Relaxed surfaces of La2Cu2Ga (Cmmm)

Miller indices refer to the conventional cell with roughly a = 4.2 Å, b = 13.6 Å, c = 4.0 Å. A slab's termination, or an adsorbate's site, needn't be the most stable one. Unless it was free, the lattice is the bulk crystal's, which may come from another functional.

A (041) slab (12 Cu, 6 Ga and 12 La atoms), relaxed in r2SCAN:
30
Lattice="4.3102 0 0 2.1551 10.2555 0 0 0 29.4111" pbc="T T F"
Cu 4.31 5.038 8.036
La 4.31 8.222 8.19
La 2.155 2.733 8.371
Cu 2.155 5.954 8.701
Ga 4.31 0.231 8.784
Cu 4.31 2.407 10.337
Ga 2.155 8.154 10.514
La 4.31 5.498 10.853
La 2.155 0.303 11.206
Cu 2.155 3.388 11.296
La 4.31 7.789 13.097
Ga 2.155 5.269 13.44
Cu 2.155 9.859 13.397
La 4.31 2.805 13.457
Cu 2.155 0.537 14.25
Cu 2.155 7.593 15.161
Ga 2.155 2.861 15.972
La 4.31 5.326 15.954
Cu 4.31 8.527 16.014
La 4.31 0.341 16.314
Cu 2.155 4.742 18.115
La 2.155 7.827 18.205
La 4.31 2.632 18.558
Ga 4.31 10.232 18.897
Cu 4.31 5.724 19.074
Ga 4.31 7.9 20.627
Cu 2.155 2.176 20.711
La 2.155 5.397 21.04
La 2.155 10.164 21.221
Cu 4.31 3.092 21.376
